Relaxed structures from a DFT study of the aqueous equilibrium [Cu(C6H5N3)(H2O)5]²⁺ ⇌ [Cu(C6H4N3)(H2O)4]⁺ + H2O + H⁺; ligand, in any protonation state: benzotriazole

They can include metastable forms and fragments. Learned potentials proposed many of the starting structures.

A dissolved species (6 C, 1 Cu, 15 H, 3 N and 5 O atoms, charge +2, doublet), relaxed in B3LYP-D4 in a continuum of water:
30
pbc="F F F"
Cu 0.67 1.519 0.439
C -0.098 -2.356 -0.938
C -0.942 -3.438 -1.237
C -2.287 -3.246 -0.965
C -2.781 -2.03 -0.418
C -1.947 -0.963 -0.124
C -0.578 -1.146 -0.394
N 0.52 -0.332 -0.236
N 1.595 -0.947 -0.637
N 1.248 -2.149 -1.056
H -0.555 -4.367 -1.656
H -2.994 -4.052 -1.176
H -3.852 -1.938 -0.225
H -2.324 -0.033 0.299
O 2.231 1.033 1.756
O -0.833 2.235 -0.817
O 0.82 3.405 1.134
O 2.225 2.005 -1.192
O -0.82 1.183 2.157
H 1.965 -2.783 -1.411
H 2.929 0.498 1.342
H 1.908 0.496 2.499
H -0.847 1.806 -1.689
H -1.724 2.099 -0.452
H 1.707 3.617 1.47
H 0.621 4.08 0.463
H 2.866 2.679 -0.917
H 2.761 1.224 -1.406
H -0.548 1.644 2.966
H -0.934 0.257 2.422

A dissolved species (6 C, 1 Cu, 13 H, 3 N and 4 O atoms, charge +2, doublet), relaxed in B3LYP-D4 in a continuum of water:
27
pbc="F F F"
Cu -0.359 1.237 1.45
C 0.845 -0.374 -2.214
C 1.093 -1.44 -3.094
C 0.85 -2.707 -2.588
C 0.379 -2.915 -1.262
C 0.136 -1.862 -0.395
C 0.38 -0.57 -0.897
N 0.253 0.683 -0.345
N 0.594 1.593 -1.212
N 0.948 0.984 -2.326
H 1.452 -1.272 -4.11
H 1.025 -3.577 -3.225
H 0.205 -3.938 -0.922
H -0.225 -2.019 0.621
O 0.784 -0.176 2.368
O -2.276 0.115 1.45
O -1.041 2.982 0.657
O -0.851 1.981 3.251
H -0.964 3.746 1.254
H -0.096 2.184 3.831
H 1.032 0.051 3.281
H -2.881 0.413 0.751
H -2.162 -0.835 1.289
H 1.247 1.54 -3.129
H -1.413 1.369 3.758
H -0.568 3.223 -0.161
H 1.614 -0.416 1.92

A dissolved species (6 C, 1 Cu, 15 H, 3 N and 5 O atoms, charge +2, doublet), relaxed in B3LYP-D4 in a continuum of water:
30
pbc="F F F"
Cu 0.729 1.474 0.501
C -0.098 -2.362 -0.961
C -0.954 -3.423 -1.295
C -2.302 -3.21 -1.052
C -2.786 -1.993 -0.499
C -1.939 -0.947 -0.17
C -0.567 -1.151 -0.411
N 0.542 -0.361 -0.213
N 1.614 -0.993 -0.594
N 1.254 -2.181 -1.04
H -0.575 -4.354 -1.719
H -3.018 -4 -1.291
H -3.859 -1.884 -0.329
H -2.31 -0.015 0.255
O 2.418 0.968 1.625
O -0.871 2.234 -0.589
O 0.915 3.336 1.252
O 2.109 2.044 -1.267
O -0.489 1.007 2.4
H 1.967 -2.826 -1.386
H 3.01 0.353 1.158
H 2.161 0.504 2.44
H -1.045 1.757 -1.418
H -1.71 2.205 -0.098
H 1.815 3.535 1.562
H 0.696 4.032 0.61
H 2.704 2.781 -1.055
H 2.699 1.32 -1.534
H -0.903 1.793 2.792
H -1.206 0.358 2.326

A dissolved species (6 C, 1 Cu, 15 H, 3 N and 5 O atoms, charge +2, doublet), relaxed in B3LYP-D4 in a continuum of water:
30
pbc="F F F"
Cu 1.518 0.276 -0.644
C -2.572 -0.096 0.177
C -3.668 -0.447 0.982
C -3.359 -0.958 2.232
C -2.016 -1.116 2.673
C -0.936 -0.768 1.878
C -1.236 -0.247 0.606
N -0.447 0.193 -0.433
N -1.192 0.582 -1.427
N -2.455 0.419 -1.083
H -4.695 -0.324 0.636
H -4.17 -1.25 2.904
H -1.836 -1.526 3.669
H 0.093 -0.886 2.217
O 3.517 0.379 -0.874
O 1.324 -0.405 -2.607
O 1.826 0.918 1.311
O 1.431 2.498 -1.336
O 1.884 -1.905 -0.003
H -3.192 0.673 -1.742
H 3.92 -0.501 -0.973
H 3.797 0.886 -1.655
H 0.498 -0.091 -3.016
H 2.037 -0.092 -3.189
H 2.645 1.435 1.379
H 1.128 1.491 1.67
H 2.296 2.858 -1.59
H 0.873 2.626 -2.12
H 1.608 -2.095 0.908
H 1.378 -2.528 -0.548

A dissolved species (6 C, 1 Cu, 15 H, 3 N and 5 O atoms, charge +2, doublet), relaxed in B3LYP-D4 in a continuum of water:
30
pbc="F F F"
Cu 1.52 0.268 -0.649
C -2.571 -0.092 0.172
C -3.669 -0.431 0.978
C -3.364 -0.935 2.232
C -2.021 -1.098 2.674
C -0.939 -0.76 1.878
C -1.236 -0.245 0.602
N -0.445 0.183 -0.439
N -1.187 0.568 -1.436
N -2.451 0.412 -1.092
H -4.695 -0.305 0.631
H -4.176 -1.218 2.905
H -1.844 -1.502 3.673
H 0.089 -0.882 2.217
O 3.517 0.378 -0.882
O 1.324 -0.404 -2.616
O 1.823 0.905 1.311
O 1.415 2.493 -1.329
O 1.886 -1.908 0
H -3.187 0.663 -1.755
H 3.929 -0.503 -0.895
H 3.789 0.808 -1.711
H 0.495 -0.092 -3.02
H 2.033 -0.088 -3.2
H 2.657 1.398 1.389
H 1.137 1.502 1.653
H 2.278 2.895 -1.518
H 0.906 2.609 -2.147
H 1.61 -2.085 0.913
H 1.376 -2.536 -0.536

A dissolved species with 12 outer waters (6 C, 1 Cu, 39 H, 3 N and 17 O atoms, charge +2, doublet), relaxed in B3LYP-D4 in a continuum of water:
66
pbc="F F F"
Cu 0.531 -0.385 -0.874
C -3.521 -0.93 0.138
C -4.538 -1.45 0.956
C -4.118 -2.201 2.042
C -2.739 -2.432 2.31
C -1.736 -1.914 1.507
C -2.151 -1.147 0.4
N -1.458 -0.512 -0.602
N -2.3 0.051 -1.422
N -3.529 -0.182 -1.003
H -5.592 -1.273 0.741
H -4.863 -2.634 2.713
H -2.469 -3.036 3.178
H -0.683 -2.091 1.711
O 2.553 -0.182 -1.107
O 0.298 -0.992 -2.829
O 0.755 0.043 1.08
O 0.287 1.919 -1.607
O 1.04 -2.697 -0.6
H -4.342 0.198 -1.544
H 2.892 -0.798 -1.797
H 2.824 0.748 -1.327
H -0.064 -0.295 -3.424
H 1.125 -1.332 -3.218
H 1.673 -0.176 1.376
H 0.595 0.992 1.349
H 1.206 2.265 -1.654
H -0.04 1.863 -2.526
H 1.371 -2.914 0.304
H 0.22 -3.225 -0.735
O 2.964 2.452 -1.371
H 3.027 2.841 -0.459
H 3.588 2.938 -1.93
O -5.689 0.801 -2.399
H -5.748 0.479 -3.312
H -5.694 1.769 -2.479
O -1.316 -4.052 -1.103
H -1.905 -3.992 -0.334
H -1.225 -5.004 -1.266
O 3.351 -0.672 1.527
H 3.378 -0.531 0.559
H 3.827 0.096 1.935
O -1.477 3.214 -0.004
H -0.867 2.808 -0.671
H -1.548 4.147 -0.254
O 4.47 1.555 2.621
H 3.963 2.247 2.131
H 5.399 1.708 2.391
O 2.077 -3.074 1.924
H 2.707 -3.806 2.003
H 2.629 -2.259 1.912
O 2.753 -2.361 -2.7
H 3.454 -2.992 -2.919
H 2.239 -2.749 -1.95
O 2.892 3.307 1.203
H 3.024 4.253 1.369
H 1.954 3.112 1.473
O 0.388 2.559 1.855
H -0.345 2.907 1.288
H 0.088 2.62 2.794
O -1.134 1.076 -3.836
H -1.608 1.266 -4.66
H -1.808 0.82 -3.17
O -0.392 2.693 4.489
H 0.363 2.565 5.086
H -1.004 1.975 4.718

A dissolved species (6 C, 1 Cu, 14 H, 3 N and 5 O atoms, charge +1, doublet), relaxed in B3LYP-D4 in a continuum of water:
29
pbc="F F F"
Cu -0.418 -1.856 -0.655
C 0.467 1.545 1.31
C 0.829 2.395 2.38
C 0.917 3.747 2.101
C 0.657 4.267 0.798
C 0.302 3.448 -0.259
C 0.207 2.064 0.01
N -0.11 1.009 -0.788
N -0.04 -0.052 -0.005
N 0.296 0.196 1.247
H 1.028 1.997 3.377
H 1.194 4.443 2.897
H 0.743 5.345 0.638
H 0.103 3.846 -1.256
O -0.762 -3.737 -1.293
O 1.787 -2.281 -1.316
O -2.71 -1.781 -0.179
O -0.114 -2.5 1.309
O -0.824 -0.981 -2.505
H -1.713 -3.917 -1.396
H -0.363 -3.936 -2.156
H 2.364 -1.534 -1.092
H 2.181 -3.039 -0.855
H -3.149 -1.081 -0.688
H -2.866 -1.541 0.748
H 0.633 -3.113 1.401
H 0.171 -1.655 1.735
H -0.204 -1.262 -3.198
H -0.603 -0.037 -2.309

A dissolved species (6 C, 1 Cu, 12 H, 3 N and 4 O atoms, charge +1, doublet), relaxed in B3LYP-D4 in a continuum of water:
26
pbc="F F F"
Cu 1.847 -0.827 0.877
C -1.275 1.378 -0.364
C -2.303 2.347 -0.328
C -3.099 2.456 -1.454
C -2.899 1.631 -2.602
C -1.898 0.678 -2.653
C -1.075 0.555 -1.51
N -0.023 -0.263 -1.241
N 0.363 0.062 -0.02
N -0.336 1.024 0.554
H -2.456 2.977 0.551
H -3.906 3.192 -1.473
H -3.561 1.763 -3.461
H -1.746 0.048 -3.531
O 0.689 -2.515 1.828
O 3.599 -1.442 1.624
O 2.217 -1.771 -0.89
O 1.646 0.56 2.358
H 1.017 -2.784 2.701
H -0.242 -2.283 1.973
H 3.671 -1.38 2.592
H 3.843 -2.356 1.398
H 2.198 -2.741 -0.829
H 1.433 -1.509 -1.434
H 1.484 0.179 3.238
H 0.812 1.023 2.095

A dissolved species (6 C, 1 Cu, 10 H, 3 N and 3 O atoms, charge +1, doublet), relaxed in B3LYP-D4 in a continuum of water:
23
pbc="F F F"
Cu -0.087 1.727 -1.806
C -0.144 -1.492 0.572
C -0.262 -2.848 0.957
C -0.071 -3.134 2.296
C 0.231 -2.116 3.251
C 0.35 -0.787 2.891
C 0.157 -0.477 1.526
N 0.204 0.705 0.856
N -0.052 0.395 -0.403
N -0.267 -0.887 -0.638
H -0.493 -3.626 0.227
H -0.151 -4.168 2.642
H 0.372 -2.405 4.296
H 0.581 -0.009 3.622
O -0.196 3.105 -3.213
O 0.482 3.072 -0.441
O -0.647 0.279 -3.065
H -0.089 0.163 -3.854
H -0.122 2.787 -4.13
H -0.101 3.845 -0.343
H -0.567 -0.546 -2.525
H 0.426 3.849 -3.129
H 0.445 2.567 0.41

A dissolved species (6 C, 1 Cu, 14 H, 3 N and 5 O atoms, charge +1, doublet), relaxed in B3LYP-D4 in a continuum of water:
29
pbc="F F F"
Cu -0.44 -1.832 -0.684
C 0.346 2.073 -0.096
C 0.552 3.437 -0.399
C 0.823 4.28 0.665
C 0.892 3.801 2.008
C 0.693 2.468 2.32
C 0.416 1.595 1.244
N 0.175 0.256 1.206
N -0.02 -0.025 -0.069
N 0.067 1.004 -0.891
H 0.499 3.804 -1.425
H 0.989 5.344 0.48
H 1.109 4.514 2.807
H 0.746 2.101 3.347
O -0.854 -3.681 -1.37
O 1.807 -2.385 -0.999
O -2.767 -1.578 -0.508
O -0.403 -2.406 1.324
O -0.59 -1.023 -2.603
H -0.464 -4.398 -0.841
H -1.812 -3.846 -1.363
H 2.373 -1.899 -0.378
H 2.031 -3.318 -0.853
H -3.059 -0.772 -0.963
H -3.034 -1.446 0.416
H 0.3 -3.047 1.523
H -0.123 -1.556 1.744
H 0.075 -1.379 -3.215
H -0.327 -0.087 -2.428

A dissolved species (6 C, 1 Cu, 12 H, 3 N and 4 O atoms, charge +1, doublet), relaxed in B3LYP-D4 in a continuum of water:
26
pbc="F F F"
Cu -0.841 0.963 -1.382
C 0.22 -0.813 0.841
C 1.171 -0.027 1.524
C 1.834 -0.632 2.58
C 1.575 -1.979 2.959
C 0.645 -2.757 2.287
C -0.037 -2.156 1.209
N -0.985 -2.65 0.35
N -1.291 -1.689 -0.48
N -0.6 -0.571 -0.221
H 1.372 1.006 1.233
H 2.58 -0.063 3.14
H 2.128 -2.404 3.8
H 0.446 -3.792 2.574
O -1.166 2.52 -2.613
O -0.968 2.366 0.147
O -1.823 -0.294 -2.686
O 1.287 1.042 -1.971
H -1.955 3.045 -2.391
H -1.274 2.269 -3.546
H -0.367 3.122 0.038
H -0.816 2.043 1.051
H -1.945 -1.097 -2.116
H -2.711 0.012 -2.934
H 1.645 1.941 -2.054
H 1.873 0.596 -1.337

A dissolved species (6 C, 1 Cu, 12 H, 3 N and 4 O atoms, charge +1, doublet), relaxed in B3LYP-D4 in a continuum of water:
26
pbc="F F F"
Cu 1.11 1.153 -1.168
C -0.938 -2.142 0.522
C -1.947 -2.711 1.316
C -2.818 -1.817 1.918
C -2.696 -0.41 1.744
C -1.703 0.149 0.957
C -0.814 -0.749 0.336
N 0.274 -0.559 -0.482
N 0.801 -1.707 -0.79
N 0.095 -2.661 -0.205
H -2.031 -3.79 1.449
H -3.623 -2.2 2.55
H -3.411 0.244 2.249
H -1.606 1.225 0.819
O -0.567 1.869 -1.685
O 2.927 0.163 -1.14
O 1.486 1.939 0.998
O 2.105 2.795 -1.917
H 1.79 3.071 -2.794
H 3.507 0.362 -1.894
H 0.704 1.782 1.55
H -0.467 2.819 -1.848
H 3.07 2.712 -2.001
H 0.362 -3.638 -0.335
H 2.783 -0.801 -1.165
H 1.606 2.902 1.016

A dissolved species (6 C, 1 Cu, 10 H, 3 N and 3 O atoms, charge +1, doublet), relaxed in B3LYP-D4 in a continuum of water:
23
pbc="F F F"
Cu -1.497 -0.445 1.566
C 0.959 1.135 -1.496
C 1.952 1.054 -2.486
C 2.545 -0.188 -2.645
C 2.173 -1.308 -1.851
C 1.192 -1.227 -0.876
C 0.576 0.028 -0.709
N -0.405 0.478 0.146
N -0.624 1.745 -0.066
N 0.173 2.152 -1.036
H 2.235 1.92 -3.085
H 3.325 -0.314 -3.399
H 2.681 -2.26 -2.019
H 0.903 -2.081 -0.266
O -2.05 1.378 2.28
O -1.427 -2.115 0.72
O -2.169 -1.149 3.347
H 0.139 3.126 -1.34
H -1.692 2.086 1.711
H -1.756 1.577 3.185
H -1.92 -2.769 1.238
H -2.336 -2.105 3.409
H -2.978 -0.718 3.672

A dissolved species (6 C, 1 Cu, 12 H, 3 N and 4 O atoms, charge +1, doublet), relaxed in B3LYP-D4 in a continuum of water:
26
pbc="F F F"
Cu 1.53 1.044 1.261
C -0.675 -1.169 -1.434
C -1.025 -1.799 -2.647
C -2.244 -2.452 -2.679
C -3.107 -2.49 -1.547
C -2.782 -1.878 -0.347
C -1.544 -1.213 -0.314
N -0.879 -0.511 0.64
N 0.282 -0.084 0.148
N 0.439 -0.455 -1.082
H -0.358 -1.766 -3.51
H -2.561 -2.955 -3.595
H -4.058 -3.021 -1.632
H -3.442 -1.905 0.521
O 3.091 1.725 2.396
O 0.763 3.107 0.574
O 2.798 1.053 -0.351
O 0.364 0.752 2.732
H 3.563 2.484 2.013
H 3.662 0.645 -0.174
H 0.092 3.433 1.195
H 0.528 1.402 3.431
H -1.095 -0.271 1.614
H 1.444 3.798 0.563
H 2.826 2.006 3.288
H 2.391 0.519 -1.063

A dissolved species with 12 outer waters (6 C, 1 Cu, 38 H, 3 N and 17 O atoms, charge +1, doublet), relaxed in B3LYP-D4 in a continuum of water:
65
pbc="F F F"
Cu -0.034 -0.371 0.612
C 0.825 3.598 0.574
C 0.884 4.926 0.098
C 1.473 5.861 0.931
C 1.998 5.506 2.21
C 1.944 4.208 2.689
C 1.341 3.246 1.849
N 1.132 1.911 2.011
N 0.531 1.506 0.905
N 0.323 2.462 0.017
H 0.483 5.196 -0.881
H 1.544 6.902 0.608
H 2.453 6.287 2.823
H 2.344 3.936 3.667
O -0.688 -2.247 0.441
O 2.204 -1.227 0.605
O -2.413 0.214 0.415
O -0.132 -0.56 2.67
O 0.042 0.015 -1.428
H -0.135 -2.954 0.019
H -1.576 -2.31 0.01
H 2.719 -0.7 1.261
H 2.269 -2.156 0.925
H -2.5 1.08 -0.059
H -2.69 0.357 1.348
H 0.246 -1.425 3.016
H 0.42 0.16 3.032
H 0.935 -0.301 -1.773
H 0.057 0.99 -1.493
O 0.791 -3.165 -3.123
H 0.898 -3.653 -3.954
H -0.084 -2.703 -3.179
O -2.736 0.316 3.161
H -1.839 -0.087 3.153
H -3.319 -0.368 3.524
O 0.647 -4.318 -0.7
H 0.751 -4.007 -1.637
H 0.069 -5.096 -0.737
O 2.242 -3.859 1.432
H 3.068 -4.362 1.477
H 1.752 -4.184 0.638
O -2.546 2.377 -3.682
H -3.242 2.952 -4.033
H -2.72 1.487 -4.08
O -1.501 -1.652 -2.983
H -1.011 -0.962 -2.477
H -2.16 -1.973 -2.33
O -2.371 2.569 -0.936
H -2.443 2.473 -1.916
H -1.408 2.627 -0.751
O 2.336 -1.05 -2.12
H 1.953 -1.874 -2.493
H 2.478 -1.225 -1.16
O 3.345 0.268 2.611
H 2.594 0.904 2.541
H 4.136 0.788 2.402
O -3.116 -2.061 -0.765
H -3.085 -1.162 -0.341
H -3.915 -2.501 -0.44
O 0.878 -2.824 3.571
H 1.35 -3.281 2.833
H 0.19 -3.443 3.859
O -2.967 -0.125 -4.718
H -2.592 -0.218 -5.607
H -2.423 -0.72 -4.144

A dissolved species with 12 outer waters (6 C, 1 Cu, 36 H, 3 N and 16 O atoms, charge +1, doublet), relaxed in B3LYP-D4 in a continuum of water:
62
pbc="F F F"
Cu 0.251 0.086 -0.779
C -2.955 2.278 -1.94
C -4.005 3.221 -1.874
C -4.791 3.359 -3.005
C -4.559 2.59 -4.184
C -3.535 1.662 -4.261
C -2.726 1.508 -3.114
N -1.662 0.698 -2.861
N -1.293 0.973 -1.626
N -2.021 1.903 -1.024
H -4.182 3.81 -0.973
H -5.615 4.077 -3.003
H -5.212 2.744 -5.047
H -3.357 1.073 -5.163
O -1.013 -1.187 0.607
O 2.034 -0.574 -0.224
O 0.431 -1.004 -2.485
O 0.371 1.663 0.515
H -0.524 -1.495 1.411
H -1.703 -0.57 0.954
H 2.423 -0.229 0.629
H 2.18 -1.561 -0.27
H 0.32 -1.987 -2.36
H -0.331 -0.691 -3.025
H 0.403 1.374 1.478
H -0.453 2.172 0.391
O 3.159 0.597 1.908
H 2.354 0.757 2.456
H 3.294 1.432 1.403
O 4.619 -1.513 2.852
H 4.21 -0.688 2.498
H 5.392 -1.675 2.29
O 0.283 -1.885 2.889
H -0.239 -2.381 3.536
H 1.124 -2.408 2.746
O 3.657 0.975 -1.917
H 3.102 0.321 -1.439
H 3.197 1.128 -2.756
O 0.67 0.816 2.984
H 0.266 1.282 3.754
H 0.462 -0.145 3.071
O 0.172 -3.619 -1.975
H -0.697 -3.665 -1.488
H 0.13 -4.269 -2.692
O -2.771 0.735 1.459
H -3.714 0.518 1.409
H -2.594 1.291 0.664
O 2.99 2.767 0.15
H 3.283 2.264 -0.643
H 2.036 2.557 0.213
O 2.519 -3.255 2.374
H 3.3 -2.675 2.543
H 2.472 -3.333 1.396
O 2.354 -3.213 -0.412
H 1.586 -3.485 -0.977
H 3.149 -3.475 -0.901
O -2.059 -3.426 -0.512
H -2.839 -3.189 -1.036
H -1.76 -2.579 -0.09
O -0.454 2.127 5.116
H 0.13 2.806 5.489
H -1.259 2.609 4.868
